Cs2PdPtF12 (R-3m)

Cs2PdPtF12 was built from CsPtF6 (R-3m; itself a constructed crystal) by replacing 50% of the Pt by Pd in an ordered pattern.

Method
The geometry is from r2SCAN (VASP, 520 eV cutoff) under symmetry constraints. Values from PBEsol (GPAW) and the machine-learned potential PET-MAD-S 1.6 follow a separate relaxation.

Computing times, on virtual CPUs of a shared Intel Xeon server
Method | k-points | One run
r2SCAN (VASP) | 5×5×5 | not given
PBEsol (GPAW) | 5×5×5 | 2.4 min on 4 CPUs
OFR2 (VASP) | 5×5×5 | not given
MS2 (VASP) | 5×5×5 | not given
PET-MAD-S 1.6 | n/a | under 1 s on 1 CPU
One run is the wall time to compute the 16-atom cell from scratch, at fixed geometry with those k-points, plus any analysis of its bands, orbitals and charges, which differs between methods.

Optical values are for the mean permittivity over polarisations, from direct transitions, broadened by 0.1 eV or more, and lack excitons, local fields and phonons. They have a k-mesh of their own (8×8×8), which can leave them a few per cent off. In tests on transparent crystals, the index at 589 nm was typically 11% too high in PBEsol and 6% too high in r2SCAN.

Structure
{"space_group": "R-3m (No. 166, hexagonal axes)", "abc_angstrom": [7.932, 7.932, 15.734], "angles": [90, 90, 120], "sites": [["F", "18h", 0.2231, 0.1116, 0.0705], ["F", "18h", 0.1097, 0.5548, 0.0956], ["Cs", "6c", 0, 0, 0.2468], ["Pd", "3a", 0, 0, 0], ["Pt", "3b", 0, 0, 0.5]]}

Properties
Property | Method and value
Formation energy (eV/atom) | r2SCAN gives −1.855, PBEsol gives −1.706, PET-MAD-S 1.6 gives −1.878
Volume per atom (Å³) | r2SCAN gives 17.86, PBEsol gives 18.03, PET-MAD-S 1.6 gives 18.18
Reflectance at 589 nm (%) | r2SCAN gives 14.5, PBEsol gives 10.6
Refractive index at 589 nm | r2SCAN gives 2.09, PBEsol gives 1.93

It has no band gap in r2SCAN, and the states at the Fermi level are mainly F p, Pt d and Pd d. Local-orbital LDA in the program SIESTA disagrees on the volume per atom, giving 14.98 Å³. The hybrid HSE06 in the program VASP has no result, as it failed a test of convergence.

Stability
At 0 K, PET-MAD-S 1.6 finds it unstable, with imaginary vibration at the zone centre (down to 42i cm⁻¹). Its r2SCAN energy of mixing from CsPtF6 and CsPdF6 in the R-3m structure is −4 meV/atom.